Relaxed point defects in Ag2S3 (Fdd2)

Each is one defect in a periodic cell, named by the atoms that it adds and removes. Nearby atoms may have rearranged, and its site needn't be the most stable one. Unless it was free, the lattice is the bulk crystal's, which may come from another functional.

Ge in place of one S atom (Ag20GeS29, charge -1, atomic moments summing to 0.6 μB), relaxed in r2SCAN+rVV10:
50
Lattice="-6.0811 8.3721 0 -6.0811 -8.3721 0 -6.0811 0 10.9615" pbc="T T T"
S -10.83 1.181 0.032
S -9.112 -4.194 0.175
Ag -3.555 -0.702 0.972
Ag -8.601 0.731 1.033
S -4.373 -3.116 1.213
S -7.792 3.143 1.219
Ge -12.172 -0.039 1.482
Ag -6.727 -3.407 2.074
Ag -5.443 3.391 2.092
S -7.463 -0.991 2.381
S -4.665 0.99 2.384
S -9.123 4.207 2.43
Ag -8.175 -7.705 2.967
Ag -10.053 -0.717 2.961
S -7.812 -5.23 3.368
S -10.405 -3.178 3.383
S -6.06 -0.006 3.574
Ag -11.56 3.475 4.235
Ag -6.663 4.91 4.244
S -10.833 1.077 4.637
S -9.107 -4.215 4.659
S -13.498 -1.087 4.691
Ag -3.67 -0.634 5.344
Ag -8.499 0.635 5.308
S -7.838 3.122 5.513
S -10.427 5.252 5.541
S -12.155 0.012 5.852
Ag -11.605 -4.902 6.443
Ag -6.686 -3.484 6.425
S -7.399 -1.067 6.697
S -4.786 1.066 6.72
S -9.127 4.178 6.766
Ag -9.744 -0.669 7.581
Ag -14.638 0.677 7.648
S -10.413 -3.128 7.69
S -13.922 3.123 7.731
S -6.099 -0.008 7.944
Ag -12.729 -3.389 8.616
Ag -11.598 3.428 8.612
S -9.135 -4.175 8.956
S -13.497 -1.023 9.009
S -10.818 1.057 8.977
Ag -8.367 0.731 9.711
Ag -15.946 -0.726 9.8
S -13.87 -5.188 9.875
S -10.429 5.197 9.886
S -12.147 0.022 10.207
Ag -11.574 -4.83 10.834
S -7.422 -1.183 10.927
Ag -12.72 4.84 10.853

Ge in place of one S atom (Ag20GeS29, charge +1, atomic moments summing to 0.7 μB), relaxed in r2SCAN+rVV10:
50
Lattice="-6.0811 8.3721 0 -6.0811 -8.3721 0 -6.0811 0 10.9615" pbc="T T T"
Ge -10.712 1.06 0.003
Ag -6.519 4.984 0.005
S -9.024 -4.245 0.241
S -1.216 -1.016 0.239
Ag -8.146 0.767 0.696
S -7.908 3.21 1.048
Ag -3.524 -0.733 1.13
S -4.419 -3.112 1.275
S -12.198 0.164 1.532
Ag -6.726 -3.596 2.049
Ag -5.594 3.319 2.157
S -7.512 -1.143 2.281
S -4.87 0.933 2.38
S -9.155 4.156 2.413
Ag -9.919 -0.564 2.682
S -10.492 -3.115 3.154
Ag -2.595 0.757 3.433
S -7.898 -5.208 3.51
S -6.221 -0.152 3.559
Ag -6.717 5.029 4.181
S -10.783 1.133 4.401
Ag -11.674 3.527 4.404
S -9.241 -4.002 4.561
S -13.458 -0.959 4.65
Ag -8.463 0.688 5.201
S -7.728 3.153 5.455
S -10.355 5.208 5.64
S -12.016 0.096 5.726
Ag -9.663 7.635 5.664
Ag -11.429 -4.855 6.266
Ag -6.562 -3.327 6.634
S -7.448 -0.964 6.774
S -4.782 1.087 6.773
S -9.027 4.071 6.792
Ag -9.806 -0.581 7.504
S -10.512 -3.036 7.72
Ag -14.636 0.84 7.799
S -13.998 3.284 7.757
S -6.168 0.132 8.001
Ag -12.855 -3.566 8.478
S -13.388 -1.061 8.758
Ag -11.728 3.366 8.778
S -9.197 -3.987 8.997
S -10.821 1.045 9.078
Ag -8.466 0.663 9.804
Ag -15.659 -0.888 9.873
S -10.346 5.104 9.899
S -13.78 -5.286 9.979
S -12.106 -0.194 10.159
Ag -11.383 -4.897 10.697
